Relaxed structures: YAs on CdS(0001)

The contact is strained to fit the semiconductor's face, in one or more orientations, and the learned potential PET-MAD chose the terminations. DFT then relaxed each cell, with the semiconductor's middle held.

A periodic cell with two interfaces (As12Cd21S25Y15), relaxed in r2SCAN:
73
Lattice="0 7.2232 0 -6.2555 -3.6116 0 2.0924 -1.2074 41.43" pbc="T T T"
S -2.085 -1.204 1.277
S -4.17 2.408 1.277
S 0 2.408 1.277
Cd -4.17 0 2.111
Cd 0 0 2.111
Cd -2.085 3.612 2.111
S -4.17 0 4.666
S 0 0 4.666
S -2.085 3.612 4.666
Cd -2.085 -1.204 5.5
Cd -4.17 2.408 5.5
Cd 0 2.408 5.5
S -2.081 -1.209 8.061
S -4.166 2.402 8.061
S 0.004 2.402 8.061
Cd -4.165 -0.006 8.861
Cd 0.005 -0.006 8.862
Cd -2.08 3.606 8.862
S -4.162 -0.01 11.425
S 0.008 -0.011 11.425
S -2.077 3.601 11.425
Y -2.079 -1.213 12.748
Y -4.164 2.398 12.748
Y 0.006 2.398 12.748
As -4.163 -2.418 14.466
As -2.077 1.193 14.466
As 0.008 4.805 14.466
Y -4.167 -0.007 16.118
Y 0.004 -0.008 16.117
Y -2.082 3.604 16.118
As -2.08 -1.212 17.792
As -4.165 2.399 17.791
As 0.005 2.4 17.792
Y -4.17 -2.414 19.458
Y -2.083 1.198 19.458
Y 0.001 4.811 19.458
As -4.17 -0.006 21.106
As 0.004 -0.006 21.105
As -2.086 3.607 21.105
Y -2.08 -1.206 22.8
Y -4.169 2.398 22.801
Y -0.004 2.406 22.8
As -4.173 -2.409 24.413
As -2.087 1.202 24.409
As -0.005 4.812 24.42
Y -4.165 -0.023 26.179
Y 0.016 0.008 26.17
Y -2.105 3.615 26.177
S -2.037 -1.16 27.459
S -4.165 2.344 27.457
S -0.067 2.423 27.461
S -4.169 -2.406 30.123
Cd -2.533 -0.479 30.06
Cd -0.399 1.656 30.062
Cd -3.332 2.431 30.063
S -1.996 -1.142 32.54
S -4.154 2.294 32.546
S -0.105 2.447 32.539
Cd -4.173 -2.41 33.113
Cd 0 4.816 33.397
Cd -2.085 1.196 33.461
S -4.163 -2.411 35.93
S -2.078 1.2 35.93
S 0.007 4.812 35.93
Cd -2.078 -1.207 36.764
Cd -4.163 2.404 36.764
Cd 0.007 2.404 36.764
S -2.078 -1.207 39.318
S -4.163 2.404 39.318
S 0.007 2.404 39.318
Cd -4.163 -2.411 40.153
Cd -2.078 1.2 40.153
Cd 0.007 4.812 40.153
